Relaxed crystal structures

MnGe(BO3)2 (R-3), relaxed in r2SCAN+U:
{"group": "R-3", "cell": {"a": 4.635, "c": 14.838}, "sites": [["Mn", "3a", 0, 0, 0], ["Ge", "3b", 0, 0, 0.5], ["B", "6c", 0, 0, 0.2387], ["O", "18f", 0.2793, -0.0322, 0.2414]]}

MnAl2GeO6 (R3), relaxed in r2SCAN+U:
{"group": "R3", "cell": {"a": 4.936, "c": 13.282}, "sites": [["Mn", "3a", 0, 0, 0.362], ["Ge", "3a", 0, 0, 0.1446], ["Al", "3a", 0, 0, 0.6356], ["Al", "3a", 0, 0, 0.8402], ["O", "9b", 0.3133, -0.0099, 0.2339], ["O", "9b", -0.3111, -0.0501, 0.7417]]}

MgMnGe2O6 (R3), relaxed in r2SCAN+U:
{"group": "R3", "cell": {"a": 4.992, "c": 14.022}, "sites": [["Mn", "3a", 0, 0, 0.364], ["Ge", "3a", 0, 0, 0.1547], ["Mg", "3a", 0, 0, 0.6394], ["Ge", "3a", 0, 0, 0.8434], ["O", "9b", 0.3186, 0.0214, 0.2395], ["O", "9b", -0.3177, -0.0416, 0.7547]]}

MnSc2GeO6 (R3), relaxed in r2SCAN+U:
{"group": "R3", "cell": {"a": 5.207, "c": 13.98}, "sites": [["Mn", "3a", 0, 0, 0.362], ["Ge", "3a", 0, 0, 0.1453], ["Sc", "3a", 0, 0, 0.638], ["Sc", "3a", 0, 0, 0.8502], ["O", "9b", 0.2803, -0.0191, 0.2343], ["O", "9b", -0.3315, -0.0523, 0.7444]]}

MgAl2GeO6 (R3), relaxed in r2SCAN+U:
{"group": "R3", "cell": {"a": 4.864, "c": 13.223}, "sites": [["Mg", "3a", 0, 0, 0.359], ["Al", "3a", 0, 0, 0.1491], ["Al", "3a", 0, 0, 0.6474], ["Ge", "3a", 0, 0, 0.8489], ["O", "9b", 0.3145, -0.0034, 0.2453], ["O", "9b", -0.308, -0.029, 0.7504]]}

MgMnGe2O6 (R3), relaxed in r2SCAN+U:
{"group": "R3", "cell": {"a": 5.072, "c": 13.087}, "sites": [["Mn", "3a", 0, 0, 0.283], ["Mg", "3a", 0, 0, 0.7971], ["Ge", "3a", 0, 0, 0.0119], ["Ge", "3a", 0, 0, 0.5083], ["O", "9b", 0.0536, 0.3431, 0.0817], ["O", "9b", -0.348, -0.0707, 0.5796]]}

MgGeO3 (R3c), relaxed in r2SCAN+U:
{"group": "R3c", "cell": {"a": 4.991, "c": 13.147}, "sites": [["Mg", "6a", 0, 0, 0.292], ["Ge", "6a", 0, 0, 0.0044], ["O", "18b", 0.0524, 0.3487, 0.072]]}

MnGe(BO3)2 (P312), relaxed in r2SCAN+U:
{"group": "P312", "cell": {"a": 4.576, "c": 5.142}, "sites": [["Ge", "1c", "1/3", "2/3", 0], ["Mn", "1f", "2/3", "1/3", 0.5], ["B", "2g", 0, 0, 0.2257], ["O", "6l", 0.2868, -0.0267, 0.2264]]}
